Relaxed point defects in NaGaSi2O6 (C2/c)

Each is one defect in a periodic cell, named by the atoms that it adds and removes. Nearby atoms may have rearranged, and its site needn't be the most stable one. Unless it was free, the lattice is the bulk crystal's, which may come from another functional.

One O vacancy (Ga8Na8O47Si16, charge +2), loosely relaxed in r2SCAN:
79
Lattice="-9.5657 0 0.0049 -1.6037 8.6965 5.0266 1.6037 8.6965 -5.0266" pbc="T T T"
O -2.321 8.051 -4.358
Si -0.762 7.925 -3.877
Si -6.325 7.899 -3.786
Ga -3.541 9.595 -3.825
Na 1.186 10.37 -3.772
O -4.943 10.856 -3.554
O -0.305 6.455 -3.459
O -4.79 8.032 -3.19
O -7.28 8.621 -2.624
O -0.548 8.836 -2.517
O -2.562 12.912 -2.495
O -5.475 4.542 -2.441
O -5.415 13.119 -2.421
O -3.018 9.468 -1.862
O -8.014 5.1 -1.816
O -7.929 13.625 -1.798
O -2.938 6.56 -1.573
Si -1.455 9.526 -1.357
Na -4.327 2.627 -1.272
Si -6.476 5.205 -1.344
Ga -4.094 7.982 -1.295
Na -4.421 11.293 -1.259
Si -6.367 13.847 -1.312
Ga 0.365 3.477 -1.245
Si -2.447 5.09 -1.16
Na 0.06 6.925 -1.177
Ga 0.208 12.452 -1.196
O -6.103 6.823 -1.055
Si -6.815 8.375 -1.101
Si -2.506 13.856 -1.147
O -1.033 2.227 -0.965
O -5.893 15.338 -0.995
O -0.849 10.942 -0.946
O -5.555 9.279 -0.672
O -0.902 4.965 -0.647
O -0.941 13.832 -0.631
O -8.073 8.53 -0.12
O -3.409 4.489 0.013
O -1.372 8.581 -0.006
O -3.422 13.15 -0.003
O -1.392 17.245 -0.003
O -6.254 4.465 0.085
O -6.215 12.97 0.069
O -3.865 7.976 0.64
O -8.715 3.635 0.708
O -8.715 12.38 0.651
O -3.745 10.767 0.949
O -3.699 2.1 0.952
O -8.526 15.141 0.96
O -8.542 6.366 1.107
Si -7.145 3.608 1.181
Si -2.313 7.899 1.166
Si -7.169 12.296 1.211
Na -5.104 14.781 1.219
Ga -0.413 5.138 1.269
Na -5.098 6.109 1.284
Ga -5.193 9.573 1.285
Na -0.416 10.481 1.285
Ga -0.468 13.962 1.299
Si -3.23 3.56 1.36
Si -8.013 7.835 1.403
Si -3.248 12.23 1.355
O -1.792 6.439 1.543
O -6.62 10.839 1.564
O -6.439 8.002 1.825
O -1.688 12.371 1.84
O -1.668 3.652 1.885
O -8.941 8.695 2.415
O -2.191 8.81 2.522
O -4.221 12.874 2.511
O -4.715 9.366 3.173
O -4.635 6.598 3.48
O -9.294 11.029 3.5
Si -3.158 9.469 3.666
Na -1.207 7.001 3.754
Ga -6.011 7.873 3.77
Si -8.769 9.554 3.815
O -7.218 9.413 4.31
O -9.711 8.808 4.93

One O vacancy (Ga8Na8O47Si16, charge +1, atomic moments summing to 0.6 μB), loosely relaxed in r2SCAN:
79
Lattice="-9.5657 0 0.0049 -1.6037 8.6965 5.0266 1.6037 8.6965 -5.0266" pbc="T T T"
O -2.298 8.046 -4.363
Si -0.741 7.922 -3.87
Si -6.331 7.89 -3.8
Ga -3.547 9.589 -3.836
Na 1.176 10.423 -3.702
O -4.948 10.863 -3.572
O -0.256 6.455 -3.477
O -4.799 8.022 -3.208
O -7.286 8.623 -2.646
O -0.568 8.838 -2.504
O -2.588 12.92 -2.527
O -5.442 4.563 -2.392
O -5.435 13.108 -2.402
O -3.064 9.423 -1.889
O -8.013 5.105 -1.811
O -7.925 13.792 -1.806
O -2.955 6.555 -1.585
Si -1.513 9.519 -1.357
Na -4.323 2.623 -1.264
Si -6.481 5.225 -1.33
Ga -4.131 7.958 -1.301
Na -4.405 11.305 -1.274
Si -6.378 13.875 -1.306
Ga 0.365 3.493 -1.234
Si -2.458 5.087 -1.166
Na 0.07 6.921 -1.184
Ga -9.135 12.169 -1.211
Si -2.427 13.815 -1.151
O -6.113 6.851 -1.056
Si -6.829 8.415 -1.118
O -1.033 2.235 -0.958
O -5.82 15.34 -0.991
O -1.071 10.972 -0.922
O -5.56 9.298 -0.682
O -0.874 13.711 -0.653
O -0.916 4.981 -0.648
O -8.073 8.56 -0.123
O -3.444 4.487 -0.014
O -1.393 8.554 -0.019
O -3.398 13.151 -0.01
O -1.376 17.262 0.01
O -6.269 4.497 0.109
O -6.247 13.017 0.096
O -3.884 7.985 0.641
O -8.72 3.654 0.706
O -8.735 12.382 0.804
O -3.714 2.103 0.941
O -3.751 10.769 0.945
O -8.518 15.133 0.962
O -8.553 6.387 1.058
Si -7.159 3.618 1.192
Si -2.332 7.905 1.165
Na -5.088 14.783 1.208
Si -3.234 3.567 1.347
Ga -0.436 5.154 1.303
Na -5.077 6.098 1.305
Ga -5.195 9.581 1.28
Na -0.439 10.486 1.273
Si -3.242 12.23 1.346
Si -7.17 12.317 1.252
Ga -0.436 13.902 1.254
Si -8.008 7.84 1.388
O -1.833 6.445 1.538
O -6.589 10.864 1.589
O -1.681 3.68 1.81
O -6.43 7.998 1.816
O -1.699 12.363 1.865
O -8.929 8.706 2.4
O -2.19 8.822 2.517
O -4.22 12.876 2.499
O -4.702 9.359 3.175
O -4.546 6.585 3.501
O -9.299 11.022 3.517
Si -3.146 9.477 3.676
Na -1.278 6.944 3.774
Ga -5.958 7.851 3.765
Si -8.764 9.548 3.809
O -7.212 9.406 4.304
O -9.707 8.784 4.907

One Ga vacancy (Ga7Na8O48Si16, charge -3), loosely relaxed in r2SCAN:
79
Lattice="-9.5657 0 0.0049 -1.6037 8.6965 5.0266 1.6037 8.6965 -5.0266" pbc="T T T"
O 0.18 8.639 -4.953
O -2.312 8.021 -4.33
Si -0.753 7.916 -3.821
Ga -3.579 9.562 -3.767
Na 1.202 10.498 -3.769
Si -6.407 7.916 -3.715
O -0.217 6.459 -3.493
O -4.95 10.801 -3.441
O -4.848 8.022 -3.205
O -7.338 8.643 -2.584
O -5.409 4.464 -2.45
O -0.619 8.786 -2.434
O -5.416 13.08 -2.43
O -7.892 5.048 -1.836
O -3.11 9.379 -1.824
O -7.92 13.714 -1.639
O -2.993 6.584 -1.541
O -7.724 10.956 -1.498
Si -6.359 5.158 -1.306
Ga -4.383 7.866 -1.259
Si -1.561 9.482 -1.285
Na -4.378 11.334 -1.256
Ga -9.13 12.268 -1.334
Si -6.378 13.831 -1.335
Na -4.384 2.638 -1.249
Ga 0.365 3.572 -1.172
Si -2.386 5.134 -1.171
Si -7.207 9.497 -1.18
Si -2.406 13.853 -1.2
O -1.039 2.259 -1.008
O -5.806 6.621 -0.981
Na 0.309 6.844 -0.999
O -5.773 15.282 -0.967
O -0.845 5.018 -0.865
O -1.017 10.921 -0.882
O -5.649 9.411 -0.7
O -0.873 13.744 -0.669
O -3.35 4.387 -0.074
O -3.356 13.161 -0.054
O -8.13 8.794 -0.034
O -6.182 4.263 0.061
O -1.45 8.548 0.064
O -6.144 12.963 0.091
O -8.632 3.433 0.613
O -3.986 8.123 0.644
O -8.702 12.371 0.7
O -3.813 2.104 0.934
O -8.194 6.377 0.984
O -3.757 10.826 0.959
O -8.546 15.154 0.988
Si -7.165 3.542 1.185
Si -2.456 7.859 1.187
Si -7.148 12.285 1.184
Si -3.202 3.542 1.336
Na -5.178 6.114 1.258
Si -7.911 7.857 1.331
Ga -5.183 9.594 1.26
Na -0.402 10.436 1.258
Si -3.22 12.286 1.338
Ga -0.401 13.879 1.258
Na -5.183 14.782 1.26
O -2.182 6.378 1.541
O -6.61 10.826 1.562
O -1.665 12.371 1.819
O -1.736 3.434 1.907
O -6.381 8.122 1.874
O -4.225 12.962 2.431
O -4.187 4.26 2.46
O -8.915 8.554 2.452
O -2.235 8.799 2.55
O -4.717 9.41 3.219
O -9.349 10.923 3.403
O -4.563 6.619 3.499
Na -10.678 6.844 3.519
Si -3.159 9.497 3.698
Ga -5.985 7.865 3.778
Si -8.805 9.485 3.803
O -7.256 9.379 4.344
O -9.746 8.783 4.95

One Ga vacancy (Ga7Na8O48Si16, charge -2, atomic moments summing to 0.8 μB), loosely relaxed in r2SCAN:
79
Lattice="-9.5657 0 0.0049 -1.6037 8.6965 5.0266 1.6037 8.6965 -5.0266" pbc="T T T"
O 0.178 8.639 -4.955
O -2.312 8.011 -4.334
Si -0.753 7.912 -3.825
Ga -3.58 9.544 -3.767
Na 1.203 10.49 -3.769
Si -6.405 7.911 -3.709
O -0.219 6.455 -3.495
O -4.958 10.783 -3.451
O -4.847 8.01 -3.201
O -7.338 8.638 -2.581
O -5.408 4.454 -2.451
O -0.619 8.783 -2.438
O -5.416 13.084 -2.446
O -7.9 5.052 -1.828
O -3.113 9.374 -1.822
O -7.909 13.733 -1.655
O -3.001 6.581 -1.526
O -7.718 10.956 -1.487
Si -6.36 5.146 -1.312
Ga -4.394 7.857 -1.262
Si -1.56 9.5 -1.306
Na -4.373 11.323 -1.264
Ga -9.126 12.268 -1.336
Si -6.361 13.822 -1.329
Na -4.39 2.627 -1.244
Ga 0.36 3.574 -1.171
Si -2.403 5.125 -1.176
Si -7.197 9.496 -1.185
Si -2.405 13.842 -1.195
Na 0.293 6.872 -1.07
O -1.048 2.262 -1.02
O -5.829 6.615 -0.961
O -5.763 15.278 -0.983
O -1.019 10.936 -0.898
O -0.856 5.036 -0.85
O -5.643 9.396 -0.69
O -0.865 13.748 -0.676
O -3.35 4.391 -0.059
O -8.128 8.768 -0.051
O -3.357 13.154 -0.054
O -6.193 4.265 0.066
O -1.432 8.579 0.06
O -6.143 12.956 0.088
O -8.644 3.449 0.618
O -3.975 8.09 0.659
O -8.701 12.375 0.69
O -3.807 2.088 0.943
O -8.313 6.413 1.018
O -3.746 10.813 0.964
O -8.542 15.148 0.991
Si -7.168 3.523 1.18
Si -2.434 7.914 1.171
Si -7.149 12.278 1.181
Si -3.199 3.524 1.339
Na -5.177 6.089 1.258
Si -7.932 7.915 1.349
Ga -5.182 9.592 1.259
Na -0.403 10.468 1.258
Si -3.218 12.278 1.339
Ga -0.401 13.881 1.258
Na -5.183 14.78 1.259
O -2.058 6.415 1.509
O -6.62 10.812 1.555
O -1.665 12.376 1.829
O -1.724 3.449 1.901
O -6.391 8.089 1.859
O -4.225 12.955 2.432
O -4.176 4.263 2.456
O -8.935 8.583 2.457
O -2.238 8.776 2.567
O -4.724 9.397 3.208
O -9.347 10.936 3.42
O -4.539 6.614 3.48
Na -10.668 6.872 3.592
Si -3.17 9.498 3.703
Ga -5.972 7.857 3.781
Si -8.806 9.499 3.827
O -7.253 9.373 4.342
O -9.747 8.779 4.956

One Si vacancy (Ga8Na8O48Si15, charge -4), loosely relaxed in r2SCAN:
79
Lattice="-9.5657 0 0.0049 -1.6037 8.6965 5.0266 1.6037 8.6965 -5.0266" pbc="T T T"
O 0.128 8.657 -4.948
O -2.34 7.962 -4.332
Si -0.77 7.876 -3.836
Ga -3.603 9.506 -3.735
O -0.218 6.399 -3.577
Si -6.485 7.864 -3.628
O -5.044 10.759 -3.52
Na -7.985 10.414 -3.262
O -4.886 8.006 -3.162
O -7.545 8.401 -2.642
O -5.384 4.408 -2.459
O -0.698 8.668 -2.414
O -7.89 4.983 -1.857
O -3.094 9.521 -1.876
O -7.25 11.853 -1.616
O -3.004 6.664 -1.505
Si -6.472 13.569 -1.378
Ga 0.384 3.47 -1.287
Si -6.342 5.077 -1.34
Na -8.755 7.252 -1.288
Si -1.554 9.547 -1.346
Ga -9.029 12.322 -1.324
Na -4.427 2.547 -1.236
Si -2.384 5.222 -1.228
Ga -4.532 7.901 -1.175
Na -4.77 11.195 -1.199
Si -2.384 13.782 -1.227
O -0.851 10.968 -1.123
O -1.1 2.287 -1.036
O -5.785 15.074 -0.972
O -5.818 6.501 -0.925
O -0.829 5.081 -0.739
O -0.828 13.718 -0.717
O -5.513 9.29 -0.571
O -3.304 4.391 -0.153
O -3.29 12.95 -0.16
O -8.19 0.092 0.014
O -6.177 4.132 -0.007
O -1.594 8.801 0.106
O -8.414 8.984 0.181
O -6.101 12.98 0.177
O -8.686 3.667 0.606
O -8.677 12.36 0.686
O -3.968 7.845 0.823
O -3.745 2.098 0.934
O -8.439 6.441 0.869
O -8.426 15.041 0.904
O -3.776 10.767 1.13
Si -7.153 3.527 1.161
Ga -9.894 5.297 1.199
Si -2.416 7.929 1.204
Ga -5.302 9.457 1.223
Na -9.801 10.415 1.168
Si -7.119 12.209 1.178
Ga -9.909 13.894 1.236
Si -3.144 3.545 1.253
Na -5.372 6.071 1.32
Si -8.092 7.969 1.314
Si -3.2 12.224 1.313
Na -5.349 14.814 1.276
O -1.785 6.489 1.435
O -1.597 3.686 1.743
O -6.617 10.785 1.652
O -1.633 12.334 1.797
O -6.532 7.99 1.906
O -4.078 4.308 2.359
O -4.091 13.112 2.365
O -6.933 4.49 2.462
O -9.015 8.389 2.64
O -2.266 8.746 2.63
O -9.57 5.393 3.114
O -4.786 9.333 3.223
O -4.554 6.547 3.536
O -9.368 10.867 3.46
Si -3.242 9.503 3.708
Na -1.219 7.053 3.787
Ga -6.09 7.711 3.784
Si -8.849 9.408 3.89
O -7.286 9.323 4.392

One Si vacancy (Ga8Na8O48Si15, charge -3, atomic moments summing to 0.8 μB), loosely relaxed in r2SCAN:
79
Lattice="-9.5657 0 0.0049 -1.6037 8.6965 5.0266 1.6037 8.6965 -5.0266" pbc="T T T"
O 0.131 8.64 -4.93
O -2.354 7.958 -4.314
Si -0.783 7.861 -3.827
Ga -3.616 9.507 -3.723
O -0.225 6.39 -3.559
Si -6.49 7.884 -3.641
O -5.044 10.768 -3.503
Na -8.042 10.449 -3.363
O -4.893 8.013 -3.148
O -7.502 8.486 -2.633
O -5.376 4.448 -2.465
O -0.722 8.658 -2.406
O -7.897 4.983 -1.861
O -3.149 9.474 -1.801
O -7.248 11.878 -1.637
O -3.021 6.622 -1.505
Si -6.472 13.584 -1.383
Ga 0.386 3.472 -1.29
Si -6.352 5.086 -1.341
Na -8.723 7.248 -1.343
Si -1.573 9.532 -1.334
Ga -9.038 12.315 -1.328
Na -4.458 2.555 -1.196
Si -2.396 5.179 -1.228
Ga -4.521 7.849 -1.203
Na -4.847 11.214 -1.188
Si -2.387 13.779 -1.217
O -0.863 10.949 -1.113
O -1.079 2.27 -1.015
O -5.813 15.099 -0.97
O -5.847 6.52 -0.904
O -0.841 5.062 -0.742
O -0.831 13.707 -0.71
O -5.632 9.266 -0.526
O -3.303 12.952 -0.159
O -3.314 4.354 -0.145
O -8.181 0.072 -0.026
O -6.171 4.131 -0.019
O -1.501 8.776 0.122
O -8.15 9.006 0.132
O -6.094 12.979 0.171
O -8.686 3.691 0.605
O -3.96 7.951 0.744
O -8.665 12.366 0.679
O -8.499 6.497 0.822
O -8.462 15.064 0.929
O -3.753 2.072 0.989
O -3.801 10.752 1.07
Si -7.151 3.536 1.153
Ga -9.922 5.296 1.183
Si -2.405 7.937 1.193
Na -9.736 10.418 1.154
Si -7.11 12.229 1.188
Ga -9.923 13.88 1.235
Si -3.154 3.53 1.273
Na -5.3 6.056 1.313
Si -8.014 7.948 1.325
Ga -5.281 9.483 1.323
Si -3.207 12.209 1.301
Na -5.352 14.8 1.275
O -1.845 6.47 1.422
O -1.602 3.675 1.75
O -6.613 10.8 1.678
O -1.64 12.304 1.79
O -6.475 7.961 1.92
O -4.084 4.307 2.369
O -6.94 4.52 2.443
O -4.105 13.065 2.368
O -8.993 8.468 2.555
O -2.276 8.734 2.627
O -9.574 5.39 3.09
O -4.774 9.341 3.252
O -4.544 6.552 3.54
O -9.356 10.882 3.462
Si -3.225 9.491 3.732
Na -1.243 7.033 3.798
Ga -6.084 7.692 3.822
Si -8.836 9.422 3.872
O -7.282 9.314 4.39

One interstitial O atom (Ga8Na8O49Si16, charge -2), loosely relaxed in r2SCAN:
81
Lattice="-9.5657 0 0.0049 -1.6037 8.6965 5.0266 1.6037 8.6965 -5.0266" pbc="T T T"
O -2.248 8.066 -4.391
O -8.218 7.121 -3.906
Si -0.59 7.753 -3.912
Ga -3.567 9.511 -3.787
Na 1.184 10.441 -3.772
Si -6.536 7.726 -3.59
O -4.927 10.899 -3.603
O -6.19 6.144 -3.246
O -4.853 8.162 -3.177
O -7.231 8.82 -2.56
O -0.536 8.631 -2.475
O -5.397 4.146 -2.344
O -7.978 5.011 -1.877
O -3.05 9.389 -1.853
O -7.919 13.796 -1.81
Si -6.331 5.328 -1.623
O -2.984 6.609 -1.526
O -7.698 11.047 -1.466
Si -1.486 9.418 -1.4
Na -4.346 11.28 -1.357
Ga -9.158 3.514 -1.257
Na -9.125 6.937 -1.258
Ga -4.406 7.89 -1.311
Si -6.344 13.845 -1.335
Na -4.457 2.569 -1.179
Si -2.428 5.154 -1.215
Ga -9.164 12.232 -1.236
Si -2.45 13.816 -1.202
Si -7.147 9.583 -1.147
O -1.099 2.349 -1.03
O -0.939 10.88 -1.049
O -5.769 15.29 -0.993
O -5.788 6.672 -0.864
O -0.877 5.071 -0.695
O -5.589 9.454 -0.672
O -0.9 13.686 -0.696
O -3.406 13.011 -0.156
O -6.299 4.423 -0.065
O -3.346 4.432 -0.066
O -8.1 8.775 -0.079
O -8.075 17.134 -0.096
O -1.518 0.056 -0.027
O -1.379 8.586 0.026
O -6.222 12.984 0.065
O -8.734 3.685 0.677
O -3.912 8.041 0.654
O -8.74 12.433 0.689
O -3.715 2.093 0.982
O -8.55 6.458 0.958
O -3.777 10.786 0.993
Si -7.126 3.645 1.073
Ga -0.407 5.22 1.249
Na -5.183 6.08 1.202
Si -2.369 7.934 1.151
Ga -5.204 9.548 1.23
Si -7.177 12.238 1.176
Si -3.201 3.559 1.312
Si -7.976 7.903 1.313
Na -9.946 10.438 1.264
Si -3.253 12.257 1.306
Ga -0.594 13.946 1.287
Na -5.185 14.901 1.259
O -6.714 10.719 1.379
O -2.374 14.856 1.43
O -1.843 6.476 1.55
O -1.651 3.698 1.835
O -6.431 7.993 1.833
O -1.692 12.3 1.797
O -4.169 4.27 2.42
O -8.941 8.61 2.422
O -4.198 12.967 2.433
O -7.033 4.451 2.531
O -2.245 8.853 2.519
O -4.77 9.434 3.129
O -4.531 6.598 3.467
Si -3.22 9.582 3.629
O -9.466 10.804 3.609
Na -1.41 6.971 3.778
Ga -5.955 7.866 3.797
Si -8.833 9.361 3.887
O -7.256 9.36 4.322

One interstitial O atom (Ga8Na8O49Si16, charge -1, atomic moments summing to 0.9 μB), loosely relaxed in r2SCAN:
81
Lattice="-9.5657 0 0.0049 -1.6037 8.6965 5.0266 1.6037 8.6965 -5.0266" pbc="T T T"
O 0.124 8.625 -4.983
O -2.374 8.05 -4.371
Si -0.828 7.899 -3.866
Ga -3.619 9.612 -3.784
Na -8.279 10.391 -3.808
Si -6.4 7.779 -3.644
O -4.976 10.926 -3.551
O -0.429 6.395 -3.516
O -4.827 8.227 -3.182
O -5.985 6.208 -3.101
O -7.358 8.53 -2.509
O -0.643 8.766 -2.475
O -5.42 4.102 -2.32
O -7.94 5.069 -1.918
O -3.117 9.454 -1.82
O -7.934 13.723 -1.834
O -7.753 10.927 -1.562
Si -6.315 5.268 -1.53
O -2.939 6.643 -1.548
Na -4.333 2.547 -1.252
Ga 0.399 3.53 -1.285
Na 0.392 6.963 -1.292
Ga -4.381 7.91 -1.293
Si -1.564 9.501 -1.343
Na -4.469 11.314 -1.284
Ga 0.395 12.202 -1.273
Si -6.383 13.839 -1.315
Si -2.43 5.171 -1.209
Si -7.214 9.471 -1.176
Si -2.471 13.816 -1.219
O -1.056 2.261 -1.006
O -1.004 10.946 -0.981
O -5.882 15.311 -0.94
O -5.694 6.62 -0.848
O -0.875 5.044 -0.714
O -5.654 9.395 -0.689
O -0.928 13.673 -0.732
O -3.362 4.444 -0.077
O -3.418 13.09 -0.1
O -8.103 0.101 0.018
O -6.31 4.427 -0.019
O -1.426 8.623 0.045
O -8.173 8.784 -0.036
O -6.235 12.949 0.068
O -8.742 3.688 0.664
O -3.935 8.045 0.667
O -8.723 12.402 0.668
O -9.094 15.401 0.662
O -3.735 2.093 0.953
O -8.598 6.456 0.981
O -3.804 10.793 0.99
Si -7.157 3.671 1.113
Ga -0.428 5.178 1.227
Na -5.194 6.086 1.242
Si -2.391 7.915 1.156
Ga -5.211 9.516 1.236
Si -7.178 12.197 1.196
Ga -0.532 13.894 1.207
Si -3.224 3.562 1.301
Si -8.035 7.902 1.344
Na -9.959 10.449 1.255
Si -3.266 12.255 1.309
Na -5.243 14.854 1.273
O -6.692 10.692 1.409
O -1.87 6.441 1.487
O -1.673 3.669 1.811
O -6.479 7.984 1.843
O -1.707 12.348 1.8
O -4.205 4.257 2.41
O -4.197 12.995 2.431
O -8.978 8.593 2.491
O -7.041 4.494 2.551
O -2.243 8.778 2.553
O -4.747 9.368 3.166
O -4.616 6.584 3.481
O -9.401 10.93 3.478
Na -10.698 7.009 3.579
Si -3.196 9.492 3.682
Ga -6.035 7.856 3.772
Si -8.827 9.495 3.877
O -7.251 9.419 4.309

One interstitial Na atom (Ga8Na9O48Si16, charge +1), relaxed in r2SCAN:
81
Lattice="-9.5657 0 0.0049 -1.6037 8.6965 5.0266 1.6037 8.6965 -5.0266" pbc="T T T"
O -2.279 8.061 -4.34
Si -0.719 7.899 -3.861
Na -8.314 10.425 -3.76
Si -6.368 7.885 -3.673
Ga -3.568 9.533 -3.734
O -0.218 6.422 -3.528
O -4.929 10.857 -3.292
O -4.816 8.019 -3.171
O -7.354 8.55 -2.547
O -0.527 8.745 -2.461
O -5.397 4.389 -2.388
O -5.394 13.178 -2.372
O -7.887 5.028 -1.805
O -3.042 9.274 -1.817
O -7.903 13.746 -1.807
O -2.903 6.59 -1.525
O -7.678 10.903 -1.477
Na -3.269 11.402 -1.546
Si -6.338 5.126 -1.277
Si -1.481 9.398 -1.325
Si -6.37 13.968 -1.304
Na -4.341 2.624 -1.239
Ga -9.135 3.508 -1.233
Si -2.362 5.13 -1.197
Na -9.133 6.915 -1.233
Ga -4.348 7.812 -1.241
Si -7.221 9.391 -1.153
Ga -9.135 12.184 -1.236
Si -2.334 13.97 -1.171
O -1 2.274 -0.963
O -5.786 6.584 -0.953
O -1.031 10.912 -1.002
O -5.815 15.416 -0.972
Na -5.45 11.396 -0.922
O -0.814 5.029 -0.668
O -5.66 9.267 -0.66
O -0.801 13.756 -0.668
O -3.306 4.403 -0.083
O -3.306 13.188 -0.095
O -8.115 0.117 0
O -8.174 8.735 -0.017
O -1.379 17.315 0.04
O -6.178 4.267 0.12
O -1.345 8.558 0.07
O -6.253 13.134 0.123
O -8.664 3.653 0.733
O -3.88 8.021 0.692
O -8.704 12.348 0.7
O -3.78 10.861 0.815
O -8.486 15.119 0.985
O -3.77 2.152 1.117
O -8.478 6.416 1.063
Si -2.328 7.89 1.196
Si -7.155 12.3 1.219
Si -7.119 3.585 1.262
Si -3.152 3.606 1.332
Ga -9.937 5.188 1.282
Na -5.18 6.142 1.28
Ga -5.134 9.528 1.256
Na -9.953 10.429 1.289
Si -3.186 12.282 1.29
Ga -9.934 13.887 1.275
Na -5.117 14.838 1.267
Si -7.98 7.896 1.387
O -6.539 10.843 1.425
O -1.812 6.429 1.569
O -1.602 3.652 1.849
O -1.641 12.349 1.822
O -6.42 8.058 1.865
O -4.054 4.436 2.432
O -4.127 12.963 2.435
O -8.923 8.623 2.506
O -2.187 8.82 2.548
O -4.685 9.448 3.183
O -4.494 6.721 3.52
O -9.311 10.969 3.518
Si -3.127 9.511 3.695
Na -10.733 6.986 3.794
Ga -5.955 7.933 3.79
Si -8.781 9.512 3.882
O -7.222 9.451 4.393

One interstitial Ga atom (Ga9Na8O48Si16, charge +3), loosely relaxed in r2SCAN:
81
Lattice="-9.5657 0 0.0049 -1.6037 8.6965 5.0266 1.6037 8.6965 -5.0266" pbc="T T T"
O 0.194 8.635 -4.959
O -2.308 8.065 -4.364
Si -6.3 7.884 -3.844
Si -0.764 7.958 -3.828
Ga -3.555 9.566 -3.788
Na 1.153 10.443 -3.834
O -0.272 6.487 -3.471
O -5.013 10.78 -3.514
O -4.772 8.017 -3.252
O -7.24 8.729 -2.78
O -2.569 12.858 -2.457
O -5.368 4.465 -2.381
O -0.55 8.834 -2.438
O -5.417 13.103 -2.428
O -7.912 5.079 -1.814
O -3.013 9.435 -1.779
O -7.921 13.694 -1.821
O -2.904 6.611 -1.524
Si -6.354 13.909 -1.369
Si -6.364 5.199 -1.293
Ga -4.33 7.833 -1.291
Si -7.021 9.408 -1.347
O -7.75 10.863 -1.284
Na -4.291 11.337 -1.292
Ga 0.362 12.32 -1.282
Na -4.327 2.631 -1.243
Ga -9.159 3.555 -1.234
Na 0.281 6.892 -1.224
Si -1.483 9.385 -1.227
O -0.955 2.196 -1.122
Si -2.447 5.131 -1.134
Si -2.45 13.845 -1.14
O -5.842 6.677 -0.991
O -5.524 9.4 -0.746
O -0.889 4.981 -0.643
O -0.68 10.705 -0.557
O -0.89 13.678 -0.617
O -7.993 8.638 -0.189
O -3.398 4.478 0.025
O -3.434 13.215 0.003
O -6.23 4.318 0.084
O -1.378 8.42 0.099
O -6.181 13.166 0.098
Ga -8.538 10.383 0.552
O -8.723 3.64 0.704
O -3.912 7.979 0.651
O -8.663 12.33 0.729
O -3.746 2.089 0.951
O -8.572 6.419 1.047
O -3.7 10.824 0.995
O -8.505 15.11 0.965
Si -7.153 3.556 1.194
Si -2.398 7.733 1.196
Ga -5.092 9.515 1.212
Si -7.069 12.439 1.218
Na -5.03 14.853 1.239
Ga -0.419 5.127 1.265
Na -5.124 6.061 1.252
Si -7.89 7.808 1.295
Ga -0.459 13.976 1.317
Si -3.255 3.541 1.364
O -6.727 10.832 1.37
Si -3.267 12.332 1.373
O -1.901 6.277 1.581
Na -1.396 10.344 1.666
O -6.367 8.022 1.779
O -1.692 3.566 1.893
O -1.707 12.49 1.859
O -8.807 8.989 2.108
O -4.25 12.928 2.523
O -2.272 8.605 2.591
O -4.725 9.398 3.152
O -9.35 11.007 3.416
O -4.544 6.606 3.477
Si -3.177 9.441 3.686
Si -8.742 9.572 3.746
O -7.499 6.733 3.844
Na -1.293 6.888 3.799
Ga -5.952 7.891 3.751
O -7.207 9.442 4.26
O -9.649 8.664 4.755

One interstitial Ga atom (Ga9Na8O48Si16, charge +1), loosely relaxed in r2SCAN:
81
Lattice="-9.5657 0 0.0049 -1.6037 8.6965 5.0266 1.6037 8.6965 -5.0266" pbc="T T T"
O 0.167 8.674 -4.937
O -2.334 8.082 -4.31
Si -0.769 7.906 -3.845
Na -8.303 10.441 -3.783
Si -6.413 7.893 -3.657
Ga -3.617 9.554 -3.707
O -0.255 6.425 -3.558
O -5.042 10.86 -3.413
O -4.866 8.044 -3.142
O -7.427 8.516 -2.524
O -5.41 4.424 -2.411
O -0.58 8.695 -2.415
O -7.91 5.053 -1.813
O -3.085 9.277 -1.779
O -7.926 13.736 -1.825
O -2.944 6.59 -1.525
O -7.685 10.886 -1.479
Na -3.067 11.424 -1.525
Si -6.36 5.141 -1.302
Si -1.516 9.364 -1.281
Si -6.392 14.002 -1.341
Na -4.417 2.642 -1.225
Ga -9.165 3.527 -1.243
Si -2.397 5.13 -1.204
Na 0.391 6.901 -1.231
Ga -4.377 7.795 -1.215
Ga -9.163 12.195 -1.232
Si -7.308 9.346 -1.132
Si -2.358 13.992 -1.145
O -1.024 2.286 -0.975
O -0.994 10.862 -0.967
Ga -5.456 11.283 -1.026
O -5.869 15.455 -0.977
O -5.822 6.591 -0.945
O -0.853 5.043 -0.674
O -0.815 13.758 -0.666
O -5.757 9.187 -0.609
O -3.333 4.384 -0.096
O -3.284 13.155 -0.069
O -8.169 0.147 0.033
O -8.274 8.78 0.023
O -6.186 4.256 0.068
O -1.405 8.534 0.115
O -6.304 13.21 0.112
O -8.714 3.698 0.704
O -3.938 8 0.724
O -8.718 12.344 0.693
O -3.65 10.764 1.013
O -8.515 15.129 0.979
O -8.556 6.46 1.051
O -3.831 2.181 1.184
Si -7.161 3.631 1.205
Si -2.388 7.866 1.237
Si -7.167 12.332 1.202
Si -3.186 3.633 1.338
Ga -0.417 5.2 1.272
Na -5.296 6.15 1.326
Ga -5.141 9.539 1.299
Na -0.434 10.434 1.306
Si -3.181 12.266 1.326
Ga -9.959 13.899 1.275
Na -5.153 14.856 1.268
Si -8.046 7.923 1.418
O -6.524 10.884 1.418
O -1.874 6.399 1.587
O -1.633 12.386 1.842
O -1.635 3.641 1.854
O -6.481 8.093 1.882
O -4.066 4.498 2.43
O -4.155 12.977 2.424
O -7.032 4.641 2.518
O -8.986 8.631 2.548
O -2.245 8.76 2.609
O -4.74 9.454 3.227
O -9.339 10.989 3.525
O -4.547 6.735 3.575
Si -3.173 9.524 3.716
Na -10.737 6.99 3.797
Ga -6.006 7.961 3.813
Si -8.826 9.533 3.915
O -7.265 9.463 4.414
